Relaxed structures from a DFT study of CH3CH2CH2CH2 adsorbed on Si-terminated Mo3Si(110)

They can include metastable forms and reference structures, such as a clean host or a free molecule. Learned potentials proposed many of the starting structures, and made any amorphous part.

A slab (C4H9Mo48Si24), relaxed in rev-vdW-DF2 with the first 32 atoms held:
85
Lattice="11.9807 0 0 -3.9936 11.2955 0 0 0 25" pbc="T T F"
Si 5.99 0 6
Si 9.984 1.412 6
Si 1.997 2.824 6
Si 5.99 4.236 6
Si -1.997 5.648 6
Si 1.997 7.06 6
Si 5.99 8.472 6
Si -1.997 9.884 6
Mo 0.499 0.706 6.865
Mo 3.494 0.706 6.865
Mo -0.499 3.53 6.865
Mo 8.486 3.53 6.865
Mo 4.493 6.354 6.865
Mo 7.488 6.354 6.865
Mo 0.499 9.178 6.865
Mo 3.494 9.178 6.865
Mo 7.987 0.706 7.729
Mo 5.99 2.118 7.729
Mo 3.994 3.53 7.729
Mo 1.997 4.942 7.729
Mo 0 6.354 7.729
Mo -1.997 7.766 7.729
Mo 7.987 9.178 7.729
Mo 5.99 10.589 7.729
Mo 1.498 2.118 8.594
Mo 10.483 2.118 8.594
Mo 6.489 4.942 8.594
Mo 9.485 4.942 8.594
Mo 2.496 7.766 8.594
Mo 5.491 7.766 8.594
Mo -1.498 10.589 8.594
Mo 1.498 10.589 8.594
Si 0.012 0.012 9.434
Si 3.979 1.398 9.438
Si 7.993 2.836 9.442
Si -0.008 4.226 9.433
Si 4.001 5.66 9.437
Si 7.981 7.042 9.436
Si 0.011 8.483 9.436
Si 3.992 9.884 9.45
Mo 6.539 0.792 10.311
Mo 5.428 3.445 10.312
Mo 2.553 3.616 10.318
Mo 1.437 6.269 10.322
Mo -1.435 6.436 10.318
Mo -2.549 9.085 10.316
Mo 6.555 9.25 10.305
Mo 9.439 0.646 10.353
Mo -0.002 2.128 11.143
Mo 1.99 0.705 11.159
Mo 9.993 3.532 11.154
Mo 7.989 4.938 11.159
Mo 5.99 6.356 11.159
Mo 3.991 7.76 11.161
Mo 1.99 9.175 11.162
Mo 0 10.589 11.162
Mo 4.436 10.508 12.049
Mo 4.442 2.048 12.098
Mo 7.543 2.192 12.099
Mo 0.451 4.875 12.11
Mo 3.531 5.003 12.111
Mo 8.438 7.699 12.106
Mo -0.457 7.828 12.107
Mo 7.531 10.647 12.06
Si 6.047 0.071 12.69
Si 2.038 2.883 12.686
Si 5.931 4.175 12.665
Si -1.957 5.712 12.686
Si 1.948 6.994 12.692
Si 6.034 8.544 12.688
Si -2.048 9.82 12.683
Si 9.989 1.404 12.836
H 7.808 2.711 14.281
C 10.316 1.627 14.73
H -0.569 1.655 14.849
H 10.015 3.77 14.852
H 9.957 0.703 15.218
C 8.148 2.813 15.352
C 9.669 2.854 15.368
H 7.8 4.958 15.387
H 7.782 1.896 15.846
H 6.39 3.99 15.887
C 7.488 4.054 15.934
H 10.007 2.948 16.417
H 7.772 4.184 16.99

A slab (C4H9Mo48Si24), relaxed in rev-vdW-DF2 with the first 32 atoms held:
85
Lattice="11.9807 0 0 -3.9936 11.2955 0 0 0 25" pbc="T T F"
Si 5.99 0 6
Si 9.984 1.412 6
Si 1.997 2.824 6
Si 5.99 4.236 6
Si -1.997 5.648 6
Si 1.997 7.06 6
Si 5.99 8.472 6
Si -1.997 9.884 6
Mo 0.499 0.706 6.865
Mo 3.494 0.706 6.865
Mo -0.499 3.53 6.865
Mo 8.486 3.53 6.865
Mo 4.493 6.354 6.865
Mo 7.488 6.354 6.865
Mo 0.499 9.178 6.865
Mo 3.494 9.178 6.865
Mo 7.987 0.706 7.729
Mo 5.99 2.118 7.729
Mo 3.994 3.53 7.729
Mo 1.997 4.942 7.729
Mo 0 6.354 7.729
Mo -1.997 7.766 7.729
Mo 7.987 9.178 7.729
Mo 5.99 10.589 7.729
Mo 1.498 2.118 8.594
Mo 10.483 2.118 8.594
Mo 6.489 4.942 8.594
Mo 9.485 4.942 8.594
Mo 2.496 7.766 8.594
Mo 5.491 7.766 8.594
Mo -1.498 10.589 8.594
Mo 1.498 10.589 8.594
Si 0.007 0.009 9.432
Si 3.986 1.397 9.434
Si 8.002 2.836 9.436
Si -0.009 4.228 9.441
Si 7.978 7.048 9.437
Si 0.008 8.489 9.438
Si 3.986 9.871 9.435
Si 3.993 5.649 9.45
Mo 9.428 0.62 10.32
Mo 6.557 0.788 10.317
Mo 5.444 3.444 10.306
Mo 1.433 6.278 10.31
Mo -1.439 6.44 10.315
Mo -2.559 9.095 10.318
Mo 6.55 9.263 10.322
Mo 2.537 3.594 10.351
Mo 1.986 0.705 11.145
Mo -0.001 2.108 11.147
Mo 9.987 3.529 11.16
Mo 7.985 4.941 11.16
Mo 5.995 6.357 11.161
Mo 3.995 7.773 11.16
Mo 1.997 9.18 11.16
Mo -0.001 10.596 11.159
Mo 4.451 2.058 12.062
Mo 7.536 2.186 12.106
Mo 0.447 4.865 12.103
Mo 3.549 5.021 12.051
Mo 8.443 7.711 12.112
Mo -0.448 7.84 12.097
Mo 4.448 10.527 12.107
Mo 7.535 10.657 12.111
Si 6.033 0.069 12.683
Si 9.941 1.354 12.689
Si 5.935 4.17 12.689
Si -1.957 5.721 12.673
Si 1.95 6.985 12.686
Si 6.037 8.539 12.692
Si -2.038 9.827 12.687
Si 1.998 2.817 12.826
H 0.348 4.715 14.272
C 1.884 2.455 14.72
H 1.027 1.774 14.864
H 2.792 1.889 14.992
C 0.427 4.436 15.365
H 2.581 4.406 15.364
H -0.423 3.75 15.525
C 1.747 3.71 15.577
H 1.083 6.423 15.945
H -0.684 6.216 15.952
C 0.27 5.715 16.171
H 1.833 3.446 16.647
H 0.301 5.497 17.25

A slab (C4H9Mo48Si24), relaxed in rev-vdW-DF2 with the first 32 atoms held:
85
Lattice="11.9807 0 0 -3.9936 11.2955 0 0 0 25" pbc="T T F"
Si 5.99 0 6
Si 9.984 1.412 6
Si 1.997 2.824 6
Si 5.99 4.236 6
Si -1.997 5.648 6
Si 1.997 7.06 6
Si 5.99 8.472 6
Si -1.997 9.884 6
Mo 0.499 0.706 6.865
Mo 3.494 0.706 6.865
Mo -0.499 3.53 6.865
Mo 8.486 3.53 6.865
Mo 4.493 6.354 6.865
Mo 7.488 6.354 6.865
Mo 0.499 9.178 6.865
Mo 3.494 9.178 6.865
Mo 7.987 0.706 7.729
Mo 5.99 2.118 7.729
Mo 3.994 3.53 7.729
Mo 1.997 4.942 7.729
Mo 0 6.354 7.729
Mo -1.997 7.766 7.729
Mo 7.987 9.178 7.729
Mo 5.99 10.589 7.729
Mo 1.498 2.118 8.594
Mo 10.483 2.118 8.594
Mo 6.489 4.942 8.594
Mo 9.485 4.942 8.594
Mo 2.496 7.766 8.594
Mo 5.491 7.766 8.594
Mo -1.498 10.589 8.594
Mo 1.498 10.589 8.594
Si 0.013 0.013 9.434
Si 3.979 1.4 9.437
Si 7.994 2.841 9.434
Si -0.007 4.226 9.434
Si 4.001 5.661 9.437
Si 7.981 7.042 9.438
Si 0.01 8.483 9.436
Si 3.994 9.885 9.456
Mo 6.537 0.791 10.302
Mo 5.423 3.449 10.316
Mo 2.552 3.617 10.319
Mo 1.438 6.27 10.323
Mo -1.435 6.436 10.319
Mo -2.549 9.086 10.316
Mo 6.553 9.25 10.304
Mo 9.44 0.645 10.354
Mo -0.001 2.128 11.149
Mo 9.993 3.531 11.146
Mo 1.994 0.707 11.16
Mo 7.989 4.939 11.161
Mo 5.99 6.354 11.162
Mo 3.993 7.761 11.165
Mo 1.993 9.174 11.164
Mo -0.001 10.589 11.161
Mo 4.445 2.052 12.105
Mo 7.533 2.177 12.065
Mo 0.451 4.875 12.111
Mo 3.537 5.002 12.11
Mo 8.44 7.699 12.106
Mo -0.457 7.827 12.109
Mo 4.447 10.527 12.071
Mo 7.53 10.653 12.061
Si 6.04 0.069 12.679
Si 2.039 2.883 12.688
Si 5.948 4.167 12.683
Si -1.955 5.708 12.688
Si 1.95 6.994 12.693
Si 6.038 8.545 12.685
Si -2.047 9.821 12.682
Si 9.993 1.407 12.838
C 10.158 1.761 14.726
H 4.503 10.844 14.728
H 10.491 2.81 14.793
H 8.008 2.026 14.946
H 10.967 1.137 15.145
C 8.848 1.541 15.491
C 8.51 0.069 15.712
H 6.349 0.289 15.823
H 5.335 10.884 16.277
C 3.18 11.152 16.413
H 8.892 2.052 16.471
H 2.964 10.084 16.558
H 7.163 0.342 17.401

A slab (C4H9Mo48Si24), relaxed in rev-vdW-DF2 with the first 32 atoms held:
85
Lattice="11.9807 0 0 -3.9936 11.2955 0 0 0 25" pbc="T T F"
Si 5.99 0 6
Si 9.984 1.412 6
Si 1.997 2.824 6
Si 5.99 4.236 6
Si -1.997 5.648 6
Si 1.997 7.06 6
Si 5.99 8.472 6
Si -1.997 9.884 6
Mo 0.499 0.706 6.865
Mo 3.494 0.706 6.865
Mo -0.499 3.53 6.865
Mo 8.486 3.53 6.865
Mo 4.493 6.354 6.865
Mo 7.488 6.354 6.865
Mo 0.499 9.178 6.865
Mo 3.494 9.178 6.865
Mo 7.987 0.706 7.729
Mo 5.99 2.118 7.729
Mo 3.994 3.53 7.729
Mo 1.997 4.942 7.729
Mo 0 6.354 7.729
Mo -1.997 7.766 7.729
Mo 7.987 9.178 7.729
Mo 5.99 10.589 7.729
Mo 1.498 2.118 8.594
Mo 10.483 2.118 8.594
Mo 6.489 4.942 8.594
Mo 9.485 4.942 8.594
Mo 2.496 7.766 8.594
Mo 5.491 7.766 8.594
Mo -1.498 10.589 8.594
Mo 1.498 10.589 8.594
Si 0.009 0.009 9.443
Si 3.979 1.4 9.436
Si 7.994 2.839 9.434
Si -0.007 4.225 9.433
Si 4.001 5.661 9.436
Si 7.979 7.042 9.438
Si 0.009 8.483 9.437
Si 3.994 9.882 9.45
Mo 6.536 0.791 10.305
Mo 5.422 3.449 10.316
Mo 2.552 3.615 10.319
Mo 1.437 6.269 10.322
Mo -1.435 6.436 10.318
Mo -2.555 9.09 10.312
Mo 6.554 9.252 10.311
Mo 9.443 0.643 10.354
Mo 9.994 3.532 11.143
Mo 1.992 0.706 11.161
Mo -0.001 2.127 11.155
Mo 7.989 4.935 11.16
Mo 5.989 6.353 11.162
Mo 3.993 7.758 11.162
Mo 1.992 9.174 11.161
Mo 0.002 10.59 11.159
Mo 4.435 10.508 12.049
Mo 4.446 2.05 12.106
Mo 7.528 2.178 12.06
Mo 0.453 4.874 12.11
Mo 3.539 5.003 12.107
Mo 8.437 7.695 12.098
Mo -0.454 7.821 12.111
Mo 7.538 10.664 12.101
Si 6.044 0.065 12.688
Si 2.044 2.883 12.687
Si 5.948 4.166 12.683
Si -1.955 5.706 12.686
Si 1.95 6.992 12.692
Si 6.038 8.548 12.69
Si -2.035 9.808 12.666
Si 9.977 1.414 12.836
H 7.892 11.035 14.288
C 10.082 1.798 14.73
H 9.78 2.853 14.844
H 0.235 2.157 14.87
H 9.305 1.18 15.213
C 11.862 0.087 15.361
H 2.029 0.407 15.44
C -0.539 1.55 15.378
H 7.097 10.753 15.837
H -2.467 10.059 15.908
C -2.74 11.123 15.965
H -0.56 1.898 16.428
H 1.271 0.123 17.025

A slab (C4H9Mo48Si24), relaxed in rev-vdW-DF2 with the first 32 atoms held:
85
Lattice="11.9807 0 0 -3.9936 11.2955 0 0 0 25" pbc="T T F"
Si 5.99 0 6
Si 9.984 1.412 6
Si 1.997 2.824 6
Si 5.99 4.236 6
Si -1.997 5.648 6
Si 1.997 7.06 6
Si 5.99 8.472 6
Si -1.997 9.884 6
Mo 0.499 0.706 6.865
Mo 3.494 0.706 6.865
Mo -0.499 3.53 6.865
Mo 8.486 3.53 6.865
Mo 4.493 6.354 6.865
Mo 7.488 6.354 6.865
Mo 0.499 9.178 6.865
Mo 3.494 9.178 6.865
Mo 7.987 0.706 7.729
Mo 5.99 2.118 7.729
Mo 3.994 3.53 7.729
Mo 1.997 4.942 7.729
Mo 0 6.354 7.729
Mo -1.997 7.766 7.729
Mo 7.987 9.178 7.729
Mo 5.99 10.589 7.729
Mo 1.498 2.118 8.594
Mo 10.483 2.118 8.594
Mo 6.489 4.942 8.594
Mo 9.485 4.942 8.594
Mo 2.496 7.766 8.594
Mo 5.491 7.766 8.594
Mo -1.498 10.589 8.594
Mo 1.498 10.589 8.594
Si 0.005 0.011 9.443
Si 3.987 1.403 9.432
Si 7.995 2.836 9.437
Si -0.006 4.218 9.437
Si 4.003 5.659 9.435
Si 7.986 7.059 9.45
Si 0.011 8.484 9.434
Si 3.98 9.87 9.438
Mo 9.423 0.622 10.315
Mo 6.547 0.793 10.318
Mo 5.431 3.445 10.322
Mo 2.559 3.612 10.319
Mo 1.443 6.263 10.317
Mo -1.432 6.427 10.306
Mo 6.539 9.264 10.311
Mo -2.542 9.117 10.351
Mo 2.005 0.71 11.149
Mo -0.002 10.6 11.144
Mo 0.002 2.115 11.16
Mo 9.984 3.531 11.161
Mo 7.986 4.936 11.162
Mo 5.984 6.35 11.16
Mo 3.992 7.764 11.16
Mo 1.99 9.177 11.158
Mo 8.429 7.687 12.049
Mo 4.445 2.051 12.111
Mo 7.525 2.177 12.112
Mo 0.451 4.873 12.107
Mo 3.538 5.005 12.107
Mo -0.455 7.825 12.061
Mo 4.44 10.517 12.096
Mo 7.541 10.661 12.106
Si 6.029 0.057 12.686
Si 9.929 1.349 12.674
Si 2.038 2.886 12.686
Si 5.942 4.169 12.692
Si -1.952 5.722 12.689
Si 1.946 6.996 12.683
Si 6.044 8.54 12.687
Si -1.992 9.885 12.824
H 7.677 10.857 14.32
C -1.644 10.077 14.714
H -1.213 11.082 14.861
H -0.847 9.355 14.965
H 1.229 1.378 15.164
H 8.701 8.834 15.387
C 8.001 10.873 15.401
H -0.459 1.693 15.606
C -2.873 9.841 15.593
C 0.387 1.007 15.767
H 7.093 10.56 15.943
H -2.575 9.842 16.658
H 0.677 1.069 16.828
